Relaxed structures from a DFT study of a Ga dangling bond (backed by three N) near the interface of SiO2 on the polar faces of GaN

They can include metastable forms and reference structures, such as a clean host or a free molecule. Learned potentials proposed many of the starting structures, and made any amorphous part.

A periodic cell (Ga79H5N75O73Si33, charge +1), relaxed in r2SCAN:
265
Lattice="11.4786 0 0 -0.4415 11.4701 0 0.483 -0.349 25.1699" pbc="T T T"
N 2.304 8.858 0.437
N 8.461 7.214 0.509
N 4.593 11.128 0.604
N 9.383 4.194 0.707
N 3.222 5.745 0.725
N 0.119 6.492 0.723
N 5.412 8.022 0.69
N 1.891 0.474 0.848
N 6.249 4.893 0.751
N 10.712 9.575 0.826
N 7.722 10.364 0.843
N 10.316 1.199 0.91
N 7.198 1.937 0.9
N 1.012 3.48 0.856
N 4.111 2.735 0.974
Ga 10.254 7.747 1.25
Ga 4.073 9.36 1.211
Ga 3.72 0.895 1.349
Ga 8.015 5.445 1.264
Ga 1.881 7.075 1.264
Ga 7.2 8.559 1.32
Ga 1.032 10.101 1.312
Ga 6.759 0.123 1.379
Ga 8.979 2.442 1.435
Ga 2.764 4.008 1.442
Ga 11.124 4.751 1.363
Ga 4.998 6.214 1.372
Ga 0.565 1.714 1.499
Ga 5.882 3.198 1.527
Ga 9.456 10.899 1.49
N 10.253 7.786 3.247
N 4.093 9.328 3.221
N 6.755 0.129 3.346
N 3.68 0.901 3.338
N 11.15 4.732 3.328
N 8.062 5.505 3.26
N 4.987 6.265 3.32
N 1.9 7.056 3.257
N 7.192 8.545 3.279
N 1.024 10.08 3.281
N 0.586 1.688 3.426
N 8.954 2.446 3.393
N 5.87 3.2 3.446
N 2.768 3.987 3.381
N 9.42 10.854 3.419
Ga 3.217 5.781 3.948
Ga 0.121 6.533 3.9
Ga 8.509 7.271 3.933
Ga 5.416 8.061 3.915
Ga 2.351 8.827 3.925
Ga 10.745 9.549 3.942
Ga 1.914 0.384 3.96
Ga 10.29 1.177 4.019
Ga 7.194 1.907 4.005
Ga 4.085 2.688 4.002
Ga 1.001 3.483 3.999
Ga 9.376 4.249 3.96
Ga 6.319 5.007 3.975
Ga 7.638 10.323 3.965
Ga 4.547 11.087 3.954
N 1.899 0.384 5.924
N 7.182 1.918 5.949
N 1.003 3.468 5.945
N 9.376 4.25 5.92
N 6.311 5.009 5.931
N 3.232 5.768 5.909
N 0.131 6.528 5.884
N 8.511 7.282 5.904
N 5.431 8.056 5.897
N 2.355 8.835 5.897
N 10.753 9.562 5.904
N 7.641 10.328 5.928
N 4.551 11.093 5.927
N 10.292 1.167 5.974
N 4.081 2.699 5.968
Ga 3.657 0.889 6.548
Ga 8.947 2.455 6.535
Ga 5.871 3.221 6.543
Ga 11.149 4.741 6.523
Ga 1.907 7.048 6.499
Ga 10.274 7.797 6.535
Ga 9.419 10.822 6.542
Ga 6.762 0.13 6.563
Ga 0.598 1.67 6.557
Ga 2.757 4 6.554
Ga 8.061 5.516 6.588
Ga 4.994 6.28 6.56
Ga 7.194 8.552 6.564
Ga 4.118 9.314 6.568
Ga 1.019 10.084 6.573
N 1.932 7.053 8.439
N 6.773 0.136 8.528
N 3.651 0.893 8.512
N 0.615 1.664 8.533
N 8.935 2.453 8.47
N 5.861 3.228 8.501
N 2.729 4.011 8.537
N 11.145 4.72 8.485
N 5.002 6.277 8.539
N 10.271 7.798 8.497
N 7.206 8.558 8.538
N 9.442 10.811 8.5
N 8.042 5.511 8.561
N 4.134 9.313 8.552
N 1.023 10.096 8.562
Ga 10.273 1.168 9.022
Ga 4.083 2.705 9.024
Ga 0.163 6.527 9.009
Ga 7.18 1.943 9.125
Ga 0.957 3.451 9.134
Ga 9.375 4.22 9.132
Ga 3.231 5.808 9.142
Ga 2.343 8.805 9.146
Ga 4.559 11.124 9.126
Ga 1.917 0.394 9.237
Ga 6.278 4.985 9.232
Ga 8.519 7.288 9.2
Ga 5.474 8.034 9.206
Ga 10.753 9.545 9.207
Ga 7.683 10.34 9.167
N 10.255 1.188 10.902
N 4.018 2.737 10.942
N 0.235 6.519 10.879
N 7.141 1.955 11.076
N 9.376 4.204 11.074
N 3.242 5.778 11.123
N 2.385 8.792 11.102
N 7.75 10.367 11.121
N 4.55 11.145 11.114
N 6.227 4.952 11.248
N 8.516 7.275 11.182
N 5.493 8.046 11.232
N 1.948 0.407 11.303
N 0.92 3.427 11.319
N 10.799 9.489 11.255
Ga 2.721 4.001 11.411
Ga 4.14 9.337 11.495
Ga 11.1 4.86 11.639
Ga 6.816 0.16 11.703
Ga 8.936 2.414 11.67
Ga 5.762 3.12 11.735
Ga 10.353 7.603 11.681
Ga 9.543 10.906 11.683
Ga 3.767 1.021 11.765
Ga 0.438 1.533 11.768
Ga 8.031 5.453 11.763
Ga 1.884 7.018 11.81
Ga 7.279 8.623 11.9
Ga 1.102 10.029 11.925
Ga 4.96 6.273 11.973
O 10.622 6.055 13.072
O 10.985 0.346 13.199
O 4.88 2.054 13.181
H 1.68 6.907 13.313
O 8.951 1.997 13.431
O 6.655 -0.103 13.451
O 8.166 5.316 13.552
O 7.349 8.959 13.692
O 1.44 9.755 13.671
O 4.801 6.326 13.786
Si 9.829 0.936 14.264
Si 9.581 5.59 14.253
Si 7.058 10.391 14.41
O 8.511 11.117 14.729
Si 4.924 2.457 14.786
O 3.206 8.102 14.849
O 6.041 3.647 14.858
Si 2.384 9.496 14.938
O 3.526 10.665 14.935
O 10.103 4.252 14.965
O 3.434 2.996 15.135
Si 3.918 6.673 15.1
O 2.749 5.521 15.236
O 9.604 6.844 15.272
O 10.575 1.688 15.481
O 0.944 3.536 15.678
O 6.085 10.308 15.716
O 5.329 1.245 15.756
Si 10.86 3.22 15.948
Si 2.456 4.064 15.881
O 7.356 5.843 16.018
Si 4.697 11.11 15.978
Si 6.769 4.314 16.156
O 1.55 9.528 16.305
Si 8.499 6.953 16.439
O 4.742 6.755 16.526
O 8.167 8.531 16.649
O 7.891 3.287 16.688
O 10.505 9.85 16.836
O 5.615 4.433 17.291
O 10.325 3.36 17.483
O 2.686 4.125 17.451
Si 0.493 9.571 17.504
Si 9.025 9.648 17.478
O 4.187 10.798 17.475
O 8.131 10.984 17.663
Si 5.254 5.922 17.852
O 9.101 6.469 17.859
Si 8.789 3.2 18.05
O 0.515 8.148 18.297
O 0.908 10.78 18.519
O 6.586 6.438 18.665
O 8.538 1.817 18.825
Si 2.743 4.846 18.888
O 4.057 5.802 18.923
Si 4.862 -0.206 19.013
Si 8.002 0.302 18.979
O 9.372 9.185 18.997
O 6.411 0.227 19.109
O 8.319 4.364 19.081
O 1.443 5.771 19.148
Si 8.117 5.975 19.056
O 3.993 1.138 19.278
Si 0.984 7.267 19.577
O 2.875 3.62 19.906
O 4.01 10.017 19.991
Si 1.189 -0.167 20.056
O 2.271 7.994 20.229
O 1.652 1.365 20.299
Si 3.124 2.077 20.283
Si 9.425 10.093 20.349
O 8.137 11.063 20.325
O 8.586 6.622 20.45
O 10.683 11.098 20.465
O 11.227 7.1 20.635
Si 2.86 9.334 20.925
O 1.654 10.405 21.041
Si 9.769 7.351 21.288
O 9.489 8.94 21.466
O 3.966 2.205 21.655
O 5.338 0.041 22.327
O 3.245 8.904 22.452
Si 4.834 1.487 22.797
O 9.661 6.746 22.813
O 5.727 8.963 23.412
O 4.919 4.463 23.517
O 11.068 4.59 23.546
O 1.116 7.655 23.515
O 6.059 2.238 23.564
O 9.775 2.229 23.627
O 8.369 4.423 23.642
O 2.328 5.045 23.567
O 1.123 1.192 23.732
O 6.974 6.562 23.654
O 7.79 -0.246 23.801
O 4.279 6.909 23.806
O 8.324 8.635 23.826
Si 2.296 8.7 23.77
Ga 5.602 10.707 23.768
O 9.917 10.652 23.826
O 3.701 1.058 23.948
Ga 0.763 5.903 23.925
Si 8.532 7.048 23.933
O 1.67 10.208 23.866
Si 9.796 3.77 24.049
Ga 6.608 4.004 23.963
Ga 10.858 0.894 24.1
Si 3.778 5.382 24.095
Si 5.738 7.56 24.086
Si 8.448 10.169 24.238
Si 2.321 0.288 24.254
H 7.652 1.559 25.043
H 1.507 3.08 25.001
H 11.138 9.344 24.978
H 4.669 2.411 25.128

A periodic cell (Ga79H5N75O73Si33, net moment 1 μB), relaxed in r2SCAN:
265
Lattice="11.4786 0 0 -0.4415 11.4701 0 0.483 -0.349 25.1699" pbc="T T T"
N 2.301 8.86 0.433
N 8.458 7.215 0.508
N 4.591 11.127 0.602
N 9.379 4.194 0.7
N 6.247 4.893 0.744
N 3.22 5.745 0.717
N 0.116 6.492 0.716
N 5.41 8.023 0.686
N 1.888 0.475 0.842
N 1.008 3.48 0.847
N 10.709 9.576 0.823
N 7.719 10.366 0.84
N 10.312 1.199 0.905
N 7.195 1.937 0.896
N 4.109 2.734 0.965
Ga 4.071 9.36 1.216
Ga 8.013 5.444 1.267
Ga 1.878 7.074 1.266
Ga 10.252 7.747 1.254
Ga 7.197 8.559 1.325
Ga 1.028 10.102 1.315
Ga 6.756 0.125 1.384
Ga 3.716 0.895 1.352
Ga 8.975 2.443 1.437
Ga 2.761 4.007 1.437
Ga 11.121 4.751 1.362
Ga 4.996 6.214 1.372
Ga 0.562 1.715 1.499
Ga 5.878 3.198 1.525
Ga 9.452 10.9 1.493
N 1.896 7.055 3.249
N 10.25 7.784 3.244
N 4.09 9.326 3.218
N 6.75 0.129 3.344
N 3.677 0.899 3.332
N 11.145 4.732 3.32
N 8.058 5.504 3.256
N 4.985 6.264 3.313
N 7.188 8.545 3.278
N 1.02 10.079 3.278
N 0.582 1.686 3.419
N 8.951 2.446 3.389
N 5.867 3.2 3.438
N 2.764 3.986 3.37
N 9.416 10.854 3.416
Ga 3.214 5.779 3.949
Ga 0.118 6.531 3.905
Ga 8.506 7.269 3.937
Ga 5.412 8.058 3.922
Ga 2.347 8.824 3.93
Ga 10.741 9.549 3.947
Ga 1.91 0.385 3.966
Ga 10.287 1.178 4.026
Ga 7.19 1.908 4.01
Ga 4.082 2.688 4.004
Ga 0.998 3.483 3.999
Ga 9.374 4.249 3.965
Ga 6.314 5.006 3.981
Ga 7.634 10.323 3.971
Ga 4.542 11.087 3.959
N 1.895 0.384 5.92
N 7.176 1.918 5.946
N 0.998 3.466 5.931
N 9.373 4.248 5.916
N 6.306 5.007 5.929
N 3.229 5.766 5.896
N 0.128 6.525 5.879
N 8.506 7.28 5.901
N 5.426 8.053 5.896
N 2.351 8.831 5.894
N 10.748 9.56 5.901
N 7.636 10.326 5.927
N 4.546 11.093 5.924
N 10.288 1.167 5.972
N 4.077 2.697 5.955
Ga 8.941 2.455 6.541
Ga 11.15 4.734 6.536
Ga 1.907 7.041 6.509
Ga 10.272 7.793 6.539
Ga 9.416 10.822 6.548
Ga 6.756 0.131 6.57
Ga 3.652 0.895 6.557
Ga 0.597 1.676 6.571
Ga 5.86 3.22 6.555
Ga 2.751 3.998 6.561
Ga 8.056 5.512 6.593
Ga 4.984 6.275 6.574
Ga 7.189 8.55 6.571
Ga 4.113 9.314 6.573
Ga 1.017 10.083 6.577
N 1.933 7.042 8.438
N 6.767 0.136 8.527
N 3.645 0.898 8.509
N 0.612 1.669 8.53
N 8.927 2.452 8.469
N 5.849 3.227 8.502
N 2.721 4.01 8.505
N 11.148 4.712 8.482
N 4.99 6.27 8.54
N 10.266 7.796 8.493
N 7.2 8.555 8.537
N 4.13 9.313 8.548
N 9.438 10.81 8.499
N 8.038 5.508 8.558
N 1.019 10.089 8.555
Ga 10.274 1.172 9.023
Ga 0.163 6.519 9.007
Ga 7.169 1.946 9.132
Ga 4.054 2.725 9.062
Ga 9.379 4.219 9.135
Ga 2.339 8.793 9.146
Ga 4.548 11.129 9.13
Ga 1.91 0.394 9.234
Ga 0.983 3.458 9.2
Ga 6.269 4.983 9.238
Ga 3.217 5.769 9.19
Ga 8.515 7.284 9.201
Ga 5.463 8.025 9.209
Ga 10.75 9.541 9.209
Ga 7.677 10.339 9.171
N 10.242 1.182 10.901
N 4 2.751 10.948
N 0.228 6.519 10.873
N 7.135 1.955 11.079
N 9.364 4.206 11.074
N 3.232 5.768 11.124
N 2.378 8.796 11.095
N 7.743 10.366 11.12
N 4.54 11.147 11.113
N 6.223 4.955 11.248
N 8.513 7.271 11.18
N 5.492 8.05 11.229
N 1.933 0.401 11.288
N 0.907 3.425 11.251
N 10.794 9.486 11.251
Ga 4.133 9.337 11.486
Ga 11.111 4.843 11.621
Ga 6.803 0.161 11.702
Ga 3.75 1.044 11.745
Ga 0.44 1.564 11.732
Ga 8.929 2.414 11.668
Ga 5.73 3.119 11.721
Ga 10.353 7.595 11.673
Ga 9.541 10.906 11.681
Ga 2.738 3.987 11.847
Ga 8.022 5.449 11.766
Ga 1.894 7.001 11.797
Ga 7.274 8.619 11.893
Ga 1.1 10.031 11.918
Ga 4.927 6.266 11.961
O 10.629 6.043 13.065
O 10.969 0.33 13.195
O 4.902 2.033 13.195
H 1.663 6.959 13.303
O 6.656 -0.141 13.448
O 8.945 1.994 13.434
O 8.172 5.315 13.559
O 7.395 8.946 13.688
O 1.458 9.771 13.668
O 4.829 6.385 13.786
Si 9.593 5.584 14.245
Si 9.828 0.931 14.258
Si 7.074 10.37 14.406
Si 4.948 2.433 14.792
O 8.506 11.122 14.752
O 6.049 3.643 14.87
O 3.181 8.091 14.893
Si 2.387 9.5 14.94
O 3.542 10.655 14.95
O 10.113 4.252 14.972
Si 3.934 6.675 15.099
O 3.473 2.939 15.23
O 2.799 5.494 15.24
O 9.616 6.836 15.273
O 10.582 1.684 15.475
O 0.963 3.525 15.674
O 6.1 10.265 15.714
O 5.392 1.221 15.754
Si 10.879 3.213 15.938
Si 2.48 4.043 15.881
O 7.366 5.839 16.032
Si 4.727 11.093 15.974
Si 6.775 4.31 16.162
O 1.542 9.559 16.304
Si 8.513 6.947 16.437
O 4.763 6.761 16.53
O 7.9 3.286 16.697
O 8.177 8.525 16.654
O 10.5 9.866 16.847
O 5.626 4.433 17.305
O 10.344 3.353 17.478
O 2.663 4.139 17.462
Si 0.492 9.586 17.504
Si 9.02 9.65 17.482
O 4.222 10.794 17.481
O 8.114 10.978 17.675
Si 5.265 5.925 17.852
O 9.114 6.472 17.863
Si 8.81 3.2 18.047
O 0.517 8.161 18.296
O 0.907 10.79 18.527
O 6.597 6.435 18.676
O 8.562 1.818 18.829
Si 2.748 4.859 18.89
O 4.064 5.811 18.922
Si 4.871 -0.194 19.013
Si 8.005 0.311 18.988
O 9.372 9.192 19.003
O 6.414 0.259 19.135
O 8.343 4.364 19.085
Si 8.13 5.973 19.056
O 1.452 5.788 19.169
O 3.984 1.141 19.268
Si 0.988 7.285 19.58
O 2.887 3.635 19.913
O 4.021 10.031 19.997
Si 1.191 -0.152 20.06
O 2.269 8.022 20.232
O 1.646 1.385 20.292
Si 3.124 2.087 20.275
O 8.143 11.071 20.334
Si 9.428 10.098 20.354
O 8.594 6.622 20.452
O 10.689 11.099 20.477
O 11.231 7.117 20.639
Si 2.867 9.356 20.931
O 1.672 10.438 21.048
Si 9.771 7.357 21.291
O 9.486 8.945 21.47
O 3.969 2.2 21.647
O 5.341 0.037 22.328
O 3.248 8.917 22.456
Si 4.833 1.483 22.793
O 9.663 6.751 22.816
O 5.731 8.963 23.406
O 4.919 4.467 23.508
O 11.065 4.592 23.538
O 1.12 7.654 23.506
O 6.054 2.238 23.558
O 9.779 2.231 23.615
O 8.366 4.418 23.63
O 2.328 5.047 23.558
O 1.119 1.19 23.723
O 6.976 6.565 23.651
O 7.788 -0.245 23.796
O 4.28 6.91 23.799
O 8.324 8.638 23.824
Si 2.294 8.703 23.772
Ga 5.6 10.705 23.775
O 9.913 10.655 23.819
O 3.696 1.054 23.938
Ga 0.762 5.903 23.925
Si 8.531 7.052 23.936
O 1.658 10.207 23.863
Si 9.794 3.77 24.044
Ga 6.606 4.005 23.963
Ga 10.856 0.895 24.1
Si 3.778 5.384 24.09
Si 5.738 7.562 24.085
Si 8.446 10.172 24.238
Si 2.315 0.287 24.251
H 7.65 1.556 25.039
H 1.501 3.078 24.994
H 11.135 9.346 24.976
H 4.667 2.408 25.119

A periodic cell (Ga79H5N75O73Si33, charge -1), relaxed in r2SCAN:
265
Lattice="11.4786 0 0 -0.4415 11.4701 0 0.483 -0.349 25.1699" pbc="T T T"
N 2.299 8.861 0.425
N 8.456 7.216 0.503
N 4.589 11.127 0.595
N 9.377 4.195 0.688
N 6.246 4.893 0.734
N 3.219 5.745 0.707
N 0.114 6.493 0.707
N 5.408 8.024 0.679
N 1.885 0.475 0.834
N 1.006 3.48 0.837
N 10.706 9.577 0.815
N 7.716 10.367 0.832
N 10.309 1.2 0.896
N 7.193 1.936 0.886
N 4.107 2.734 0.955
Ga 4.069 9.36 1.217
Ga 8.011 5.445 1.266
Ga 1.876 7.074 1.263
Ga 10.251 7.748 1.254
Ga 7.195 8.561 1.326
Ga 1.025 10.102 1.314
Ga 6.754 0.126 1.385
Ga 3.714 0.895 1.352
Ga 8.972 2.443 1.434
Ga 2.759 4.007 1.432
Ga 11.118 4.751 1.359
Ga 4.994 6.214 1.369
Ga 0.559 1.716 1.496
Ga 5.876 3.197 1.52
Ga 9.45 10.9 1.491
N 8.055 5.504 3.248
N 1.894 7.055 3.238
N 10.246 7.784 3.236
N 4.087 9.325 3.211
N 6.748 0.128 3.338
N 3.675 0.898 3.322
N 11.142 4.731 3.31
N 4.983 6.264 3.304
N 7.186 8.545 3.273
N 1.018 10.078 3.27
N 0.579 1.685 3.41
N 8.948 2.445 3.379
N 5.865 3.199 3.429
N 2.763 3.986 3.358
N 9.413 10.853 3.409
Ga 3.212 5.778 3.948
Ga 0.116 6.531 3.904
Ga 8.503 7.268 3.939
Ga 5.409 8.056 3.926
Ga 2.344 8.823 3.931
Ga 10.738 9.548 3.948
Ga 1.908 0.384 3.965
Ga 10.284 1.178 4.026
Ga 7.188 1.908 4.012
Ga 4.08 2.688 4.003
Ga 0.996 3.482 3.997
Ga 9.371 4.247 3.964
Ga 6.312 5.005 3.982
Ga 7.632 10.323 3.976
Ga 4.54 11.086 3.961
N 1.892 0.381 5.909
N 7.174 1.916 5.941
N 4.076 2.695 5.943
N 0.996 3.465 5.92
N 9.368 4.245 5.907
N 6.302 5.006 5.922
N 3.227 5.765 5.886
N 0.126 6.526 5.867
N 8.503 7.279 5.895
N 5.423 8.051 5.891
N 2.349 8.829 5.886
N 10.744 9.559 5.894
N 7.633 10.325 5.924
N 4.544 11.091 5.916
N 10.283 1.165 5.963
Ga 8.939 2.453 6.547
Ga 11.146 4.734 6.534
Ga 1.906 7.037 6.512
Ga 10.27 7.791 6.541
Ga 6.752 0.13 6.576
Ga 3.648 0.894 6.559
Ga 0.593 1.674 6.571
Ga 5.856 3.218 6.561
Ga 2.749 3.997 6.565
Ga 8.052 5.509 6.598
Ga 4.979 6.271 6.583
Ga 7.185 8.547 6.577
Ga 4.11 9.313 6.579
Ga 1.014 10.081 6.578
Ga 9.413 10.822 6.554
N 1.931 7.035 8.433
N 6.762 0.135 8.526
N 3.64 0.893 8.497
N 0.609 1.664 8.514
N 8.926 2.449 8.469
N 5.849 3.226 8.496
N 2.722 4.006 8.492
N 11.141 4.715 8.465
N 4.985 6.265 8.538
N 10.261 7.795 8.489
N 7.196 8.553 8.536
N 4.128 9.312 8.544
N 1.016 10.082 8.545
N 9.433 10.81 8.498
N 8.036 5.505 8.555
Ga 10.278 1.173 9.034
Ga 0.161 6.514 9.005
Ga 7.165 1.947 9.142
Ga 4.048 2.724 9.083
Ga 9.381 4.218 9.141
Ga 2.336 8.784 9.147
Ga 4.54 11.132 9.14
Ga 1.906 0.391 9.232
Ga 0.986 3.459 9.209
Ga 6.264 4.98 9.246
Ga 3.211 5.753 9.224
Ga 8.511 7.279 9.204
Ga 5.457 8.018 9.218
Ga 10.748 9.539 9.212
Ga 7.672 10.338 9.178
N 10.245 1.175 10.911
N 4.004 2.743 10.948
N 0.223 6.518 10.868
N 7.139 1.953 11.085
N 9.357 4.207 11.078
N 3.226 5.761 11.136
N 2.374 8.797 11.09
N 7.739 10.364 11.122
N 4.53 11.147 11.118
N 0.891 3.426 11.198
N 8.511 7.267 11.181
N 5.492 8.048 11.233
N 10.79 9.479 11.246
N 1.92 0.39 11.271
N 6.223 4.956 11.251
Ga 4.129 9.335 11.485
Ga 11.124 4.83 11.612
Ga 6.791 0.162 11.704
Ga 0.458 1.593 11.719
Ga 8.932 2.41 11.673
Ga 5.711 3.117 11.72
Ga 10.353 7.589 11.668
Ga 9.541 10.902 11.689
Ga 3.729 1.061 11.754
Ga 8.017 5.444 11.771
Ga 1.9 6.984 11.793
Ga 7.271 8.616 11.892
Ga 1.098 10.029 11.908
Ga 4.902 6.25 11.963
Ga 2.712 3.941 12.092
O 10.637 6.037 13.063
O 10.935 0.282 13.211
O 4.939 2.018 13.211
H 1.646 7.013 13.296
O 6.654 -0.176 13.447
O 8.94 1.986 13.443
O 8.181 5.314 13.568
O 7.436 8.938 13.69
O 1.472 9.78 13.663
O 4.843 6.43 13.796
Si 9.607 5.58 14.242
Si 9.818 0.917 14.266
Si 7.08 10.351 14.411
Si 4.972 2.421 14.8
O 8.482 11.131 14.801
O 6.063 3.643 14.885
O 3.165 8.09 14.938
Si 2.387 9.507 14.94
O 10.126 4.254 14.985
O 3.545 10.657 14.964
Si 3.944 6.682 15.109
O 3.517 2.906 15.314
O 2.832 5.487 15.268
O 9.629 6.832 15.278
O 10.586 1.677 15.475
O 0.981 3.51 15.688
O 6.098 10.224 15.713
O 5.443 1.204 15.755
Si 10.896 3.203 15.934
Si 2.502 4.028 15.883
O 7.376 5.839 16.047
Si 4.745 11.083 15.972
Si 6.783 4.31 16.171
O 1.531 9.587 16.302
Si 8.525 6.946 16.437
O 4.782 6.773 16.542
O 7.91 3.288 16.711
O 8.184 8.523 16.66
O 10.492 9.887 16.857
O 5.639 4.436 17.322
O 10.359 3.344 17.481
O 2.653 4.143 17.473
Si 0.488 9.604 17.502
Si 9.012 9.657 17.485
O 4.243 10.797 17.487
O 8.094 10.975 17.689
Si 5.276 5.931 17.857
O 9.125 6.478 17.869
Si 8.828 3.201 18.05
O 0.516 8.177 18.297
O 0.906 10.802 18.533
O 6.606 6.435 18.692
O 8.576 1.821 18.84
Si 2.752 4.869 18.889
O 4.072 5.818 18.928
Si 4.874 -0.18 19.013
Si 8.003 0.321 19
O 9.369 9.2 19.008
O 8.365 4.366 19.092
Si 8.141 5.975 19.058
O 6.412 0.286 19.16
O 1.459 5.805 19.176
O 3.975 1.151 19.26
Si 0.991 7.3 19.578
O 2.888 3.651 19.925
O 4.024 10.048 20.001
Si 1.191 -0.138 20.063
O 2.27 8.043 20.229
O 1.642 1.4 20.292
Si 3.122 2.099 20.271
O 8.142 11.077 20.345
Si 9.429 10.106 20.358
O 8.603 6.625 20.456
O 10.689 11.108 20.483
O 11.237 7.13 20.64
Si 2.869 9.373 20.933
O 1.676 10.458 21.052
Si 9.777 7.364 21.293
O 9.491 8.951 21.473
O 3.973 2.199 21.64
O 5.34 0.035 22.328
O 3.248 8.926 22.456
Si 4.833 1.481 22.788
O 9.668 6.757 22.818
O 5.733 8.963 23.397
O 6.053 2.24 23.55
O 4.919 4.469 23.497
O 11.063 4.594 23.527
O 2.328 5.051 23.547
O 1.123 7.654 23.495
O 9.782 2.233 23.601
O 8.364 4.415 23.616
O 6.978 6.568 23.644
O 1.117 1.19 23.713
O 7.786 -0.245 23.786
O 4.282 6.911 23.789
O 8.323 8.641 23.817
Si 2.292 8.705 23.771
Ga 5.597 10.703 23.778
O 9.91 10.658 23.809
O 3.691 1.056 23.929
Ga 0.762 5.904 23.921
Si 8.532 7.056 23.935
O 1.651 10.208 23.856
Si 9.792 3.772 24.036
Ga 6.605 4.006 23.96
Ga 10.854 0.897 24.097
Si 3.778 5.385 24.083
Si 5.738 7.564 24.08
Si 2.312 0.287 24.246
Si 8.444 10.175 24.234
H 7.648 1.553 25.03
H 1.498 3.078 24.984
H 11.133 9.346 24.968
H 4.665 2.406 25.11
